Relaxed structures: F-43m BeTe(110) on P63/mmc MoSe2(0001)

5 cells of BeTe(110) on 12 of MoSe2(0001), with [001] along [1-100]; the film is strained by +1.6% and −0.5% in the plane and −0.3% along its normal. The learned potential PET-MAD placed the film on the substrate, for up to three pairs of terminations. DFT then relaxed up to 6 Å on each side of the interface, with the rest of the substrate held and the rest of the film rigid, and the same atoms of each slab alone.

The interface (50 Be, 48 Mo, 96 Se and 50 Te atoms), relaxed in r2SCAN+rVV10:
244
Lattice="0 5.733 0 -19.8598 0 0 0 0 60.48" pbc="T T F"
Se -18.2 0.955 7.932
Se -14.89 0.955 7.932
Se -11.58 0.955 7.932
Se -8.27 0.955 7.932
Se -4.96 0.955 7.932
Se -1.65 0.955 7.932
Se -19.855 3.822 7.932
Se -16.545 3.822 7.932
Se -13.235 3.822 7.932
Se -9.925 3.822 7.932
Se -6.615 3.822 7.932
Se -3.305 3.822 7.932
Mo -19.857 1.91 9.587
Mo -16.547 1.91 9.587
Mo -13.237 1.91 9.587
Mo -9.927 1.91 9.587
Mo -6.617 1.91 9.587
Mo -3.307 1.91 9.587
Mo -18.202 4.777 9.587
Mo -14.892 4.777 9.587
Mo -11.582 4.777 9.587
Mo -8.272 4.777 9.587
Mo -4.962 4.777 9.587
Mo -1.652 4.777 9.587
Se -18.202 0.954 11.236
Se -14.892 0.954 11.236
Se -11.582 0.954 11.236
Se -8.273 0.954 11.236
Se -4.963 0.954 11.236
Se -1.653 0.954 11.236
Se -19.857 3.821 11.236
Se -16.547 3.821 11.236
Se -13.237 3.821 11.236
Se -9.928 3.821 11.236
Se -6.617 3.821 11.236
Se -3.308 3.821 11.236
Se -16.55 1.911 14.521
Se -13.24 1.911 14.521
Se -9.93 1.911 14.521
Se -6.62 1.911 14.521
Se -3.31 1.911 14.521
Se 0 1.911 14.521
Se -18.205 4.777 14.521
Se -14.895 4.777 14.521
Se -11.585 4.777 14.521
Se -8.275 4.777 14.521
Se -4.965 4.777 14.521
Se -1.655 4.777 14.521
Mo -18.205 0.956 16.18
Mo -14.895 0.956 16.18
Mo -11.585 0.956 16.18
Mo -8.275 0.956 16.18
Mo -4.965 0.956 16.18
Mo -1.655 0.956 16.18
Mo -16.55 3.822 16.18
Mo -13.24 3.822 16.18
Mo -9.93 3.822 16.18
Mo -6.62 3.822 16.18
Mo -3.31 3.822 16.18
Mo 0 3.822 16.18
Se -16.55 1.911 17.839
Se -13.24 1.911 17.839
Se -9.93 1.911 17.839
Se -6.62 1.911 17.839
Se -3.31 1.911 17.839
Se 0 1.911 17.839
Se -18.205 4.777 17.839
Se -14.895 4.777 17.839
Se -11.585 4.777 17.839
Se -8.275 4.777 17.839
Se -4.965 4.777 17.839
Se -1.655 4.777 17.839
Se -18.205 0.956 21.084
Se -14.895 0.956 21.084
Se -11.585 0.956 21.084
Se -8.275 0.956 21.084
Se -4.965 0.956 21.084
Se -1.655 0.956 21.084
Se -16.55 3.822 21.084
Se -13.24 3.822 21.084
Se -9.93 3.822 21.084
Se -6.62 3.822 21.084
Se -3.31 3.822 21.084
Se 0 3.822 21.084
Mo -16.55 1.911 22.743
Mo -13.24 1.911 22.743
Mo -9.93 1.911 22.743
Mo -6.62 1.911 22.743
Mo -3.31 1.911 22.743
Mo 0 1.911 22.743
Mo -18.205 4.777 22.743
Mo -14.895 4.777 22.743
Mo -11.585 4.777 22.743
Mo -8.275 4.777 22.743
Mo -4.965 4.777 22.743
Mo -1.655 4.777 22.743
Se -18.205 0.956 24.402
Se -14.895 0.956 24.402
Se -11.585 0.956 24.402
Se -8.275 0.956 24.402
Se -4.965 0.956 24.402
Se -1.655 0.956 24.402
Se -16.55 3.822 24.402
Se -13.24 3.822 24.402
Se -9.93 3.822 24.402
Se -6.62 3.822 24.402
Se -3.31 3.822 24.402
Se 0 3.822 24.402
Se -16.549 1.917 27.648
Se -13.237 1.918 27.648
Se -9.927 1.91 27.648
Se -6.617 1.901 27.649
Se -3.309 1.901 27.649
Se -0.001 1.909 27.648
Se -18.204 4.775 27.649
Se -14.893 4.782 27.648
Se -11.582 4.776 27.649
Se -8.273 4.764 27.653
Se -4.964 4.757 27.655
Se -1.654 4.763 27.654
Mo -8.273 0.945 29.301
Mo -4.963 0.938 29.301
Mo -1.654 0.943 29.301
Mo -18.204 0.956 29.302
Mo -14.893 0.962 29.302
Mo -11.583 0.957 29.302
Mo -19.856 3.817 29.313
Mo -16.547 3.828 29.309
Mo -13.239 3.828 29.309
Mo -9.93 3.819 29.313
Mo -6.62 3.809 29.317
Mo -3.308 3.808 29.317
Se -16.551 1.911 30.964
Se -13.236 1.912 30.965
Se -9.923 1.9 30.961
Se -6.616 1.888 30.958
Se -3.311 1.887 30.957
Se -0.004 1.899 30.961
Se -18.199 4.786 30.963
Se -14.893 4.794 30.959
Se -11.588 4.788 30.962
Se -8.278 4.773 30.971
Se -4.964 4.766 30.976
Se -1.65 4.771 30.971
Te -18.913 3.224 34.44
Te -14.936 3.212 34.443
Te -10.958 3.222 34.439
Te -6.988 3.241 34.437
Te -3.022 3.242 34.435
Be -16.927 2.073 35.03
Be -12.944 2.072 35.029
Be -8.969 2.083 35.033
Be -5.005 2.092 35.034
Be -1.042 2.084 35.033
Te -16.923 0.249 36.548
Te -12.95 0.249 36.548
Te -8.979 0.255 36.548
Te -5.006 0.26 36.546
Te -1.036 0.256 36.547
Be -18.91 4.557 36.497
Be -14.936 4.553 36.496
Be -10.964 4.555 36.496
Be -6.992 4.562 36.5
Be -3.021 4.562 36.499
Be -16.922 1.707 38.539
Be -12.95 1.707 38.539
Be -8.978 1.709 38.54
Be -5.006 1.71 38.54
Be -1.035 1.709 38.54
Te -18.909 3.145 38.522
Te -14.936 3.143 38.523
Te -10.964 3.146 38.522
Te -6.992 3.147 38.523
Te -3.021 3.147 38.523
Te -16.922 0.274 40.513
Te -12.951 0.274 40.513
Te -8.979 0.274 40.513
Te -5.007 0.274 40.513
Te -1.035 0.274 40.513
Be -18.909 4.573 40.513
Be -14.937 4.573 40.513
Be -10.965 4.573 40.513
Be -6.993 4.573 40.513
Be -3.021 4.573 40.513
Be -16.922 1.707 42.503
Be -12.951 1.707 42.503
Be -8.979 1.707 42.503
Be -5.007 1.707 42.503
Be -1.035 1.707 42.503
Te -18.909 3.14 42.503
Te -14.937 3.14 42.503
Te -10.965 3.14 42.503
Te -6.993 3.14 42.503
Te -3.021 3.14 42.503
Te -16.922 0.274 44.492
Te -12.951 0.274 44.492
Te -8.979 0.274 44.492
Te -5.007 0.274 44.492
Te -1.035 0.274 44.492
Be -18.909 4.573 44.492
Be -14.937 4.573 44.492
Be -10.965 4.573 44.492
Be -6.993 4.573 44.492
Be -3.021 4.573 44.492
Be -16.922 1.707 46.481
Be -12.951 1.707 46.481
Be -8.979 1.707 46.481
Be -5.007 1.707 46.481
Be -1.035 1.707 46.481
Te -18.909 3.14 46.481
Te -14.937 3.14 46.481
Te -10.965 3.14 46.481
Te -6.993 3.14 46.481
Te -3.021 3.14 46.481
Be -18.906 4.582 48.445
Be -14.934 4.582 48.445
Be -10.962 4.582 48.445
Be -6.99 4.582 48.445
Be -3.018 4.582 48.445
Te -16.92 0.284 48.468
Te -12.948 0.284 48.468
Te -8.976 0.284 48.468
Te -5.004 0.284 48.468
Te -1.032 0.284 48.468
Te -18.905 3.136 50.429
Te -14.933 3.136 50.429
Te -10.961 3.136 50.429
Te -6.99 3.136 50.429
Te -3.018 3.136 50.429
Be -16.92 1.697 50.502
Be -12.948 1.697 50.502
Be -8.976 1.697 50.502
Be -5.004 1.697 50.502
Be -1.032 1.697 50.502
Be -18.903 4.984 51.928
Be -14.931 4.984 51.928
Be -10.959 4.984 51.928
Be -6.987 4.984 51.928
Be -3.015 4.984 51.928
Te -16.917 0.377 52.566
Te -12.945 0.377 52.566
Te -8.973 0.377 52.566
Te -5.001 0.377 52.566
Te -1.029 0.377 52.566

The strained slab of F-43m BeTe(110) alone (50 Be and 50 Te atoms), relaxed in r2SCAN+rVV10:
100
Lattice="0 5.733 0 -19.8598 0 0 0 0 32" pbc="T T F"
Te -18.908 3.24 6.932
Te -14.936 3.24 6.934
Te -10.963 3.242 6.933
Te -6.991 3.241 6.934
Te -3.019 3.24 6.934
Be -16.924 2.117 7.57
Be -12.95 2.119 7.57
Be -8.979 2.118 7.571
Be -5.007 2.117 7.57
Be -1.035 2.116 7.571
Be -18.907 4.561 8.994
Be -14.936 4.562 8.995
Be -10.963 4.562 8.995
Be -6.991 4.562 8.994
Be -3.019 4.561 8.995
Te -16.922 0.267 9.065
Te -12.949 0.267 9.065
Te -8.976 0.268 9.066
Te -5.004 0.267 9.065
Te -1.033 0.266 9.066
Be -16.922 1.711 11.05
Be -12.95 1.711 11.05
Be -5.005 1.711 11.05
Be -1.034 1.71 11.05
Te -18.907 3.146 11.029
Te -14.935 3.146 11.029
Te -10.962 3.146 11.029
Te -6.99 3.146 11.028
Te -3.018 3.146 11.029
Be -8.977 1.711 11.05
Te -16.923 0.269 13.015
Te -12.951 0.269 13.015
Te -8.979 0.269 13.015
Te -5.007 0.269 13.015
Te -1.035 0.269 13.015
Be -18.909 4.568 13.015
Be -14.937 4.568 13.015
Be -10.965 4.568 13.015
Be -6.993 4.568 13.015
Be -3.021 4.568 13.015
Be -16.923 1.702 15.005
Be -12.951 1.702 15.005
Be -8.979 1.702 15.005
Be -5.007 1.702 15.005
Be -1.035 1.702 15.005
Te -18.909 3.135 15.005
Te -14.937 3.135 15.005
Te -10.965 3.135 15.005
Te -6.993 3.135 15.005
Te -3.021 3.135 15.005
Te -16.923 0.269 16.994
Te -12.951 0.269 16.994
Te -8.979 0.269 16.994
Te -5.007 0.269 16.994
Te -1.035 0.269 16.994
Be -18.909 4.568 16.994
Be -14.937 4.568 16.994
Be -10.965 4.568 16.994
Be -6.993 4.568 16.994
Be -3.021 4.568 16.994
Be -16.923 1.702 18.984
Be -12.951 1.702 18.984
Be -8.979 1.702 18.984
Be -5.007 1.702 18.984
Be -1.035 1.702 18.984
Te -18.909 3.135 18.984
Te -14.937 3.135 18.984
Te -10.965 3.135 18.984
Te -6.993 3.135 18.984
Te -3.021 3.135 18.984
Be -18.906 4.577 20.947
Be -14.934 4.577 20.947
Be -10.963 4.577 20.947
Be -6.99 4.577 20.947
Be -3.019 4.577 20.947
Te -16.92 0.279 20.97
Te -12.948 0.279 20.97
Te -8.976 0.279 20.97
Te -5.004 0.279 20.97
Te -1.032 0.279 20.97
Te -18.906 3.131 22.932
Te -14.934 3.131 22.932
Te -10.962 3.131 22.932
Te -6.99 3.131 22.932
Te -3.018 3.131 22.932
Be -16.92 1.692 23.004
Be -12.948 1.692 23.004
Be -8.976 1.692 23.004
Be -5.004 1.692 23.004
Be -1.032 1.692 23.004
Be -18.903 4.979 24.43
Be -14.931 4.979 24.43
Be -10.959 4.979 24.43
Be -6.987 4.979 24.43
Be -3.015 4.979 24.43
Te -16.917 0.372 25.068
Te -12.945 0.372 25.068
Te -8.973 0.372 25.068
Te -5.001 0.372 25.068
Te -1.029 0.372 25.068
